Relaxed surfaces of Y4CBi2 (I4/mmm)

Miller indices refer to the conventional cell with roughly a = 4.9 Å, c = 16.0 Å. A slab's termination, or an adsorbate's site, needn't be the most stable one. Unless it was free, the lattice is the bulk crystal's, which may come from another functional.

A (001) slab (4 Bi, 2 C and 8 Y atoms, net moment 1.9 μB), relaxed in r2SCAN+rVV10:
14
Lattice="4.8151 0 0 0 4.8151 0 0 0 28.2113" pbc="T T F"
Y 0 0 7.738
Bi 2.408 2.408 7.729
C 0 0 10.03
Y 2.408 0 10.134
Y 0 2.408 10.134
Bi 2.408 2.408 12.398
Y 0 0 12.641
Y 2.408 2.408 15.57
Bi 0 0 15.813
Y 2.408 0 18.077
Y 0 2.408 18.077
C 2.408 2.408 18.181
Bi 0 0 20.482
Y 2.408 2.408 20.473
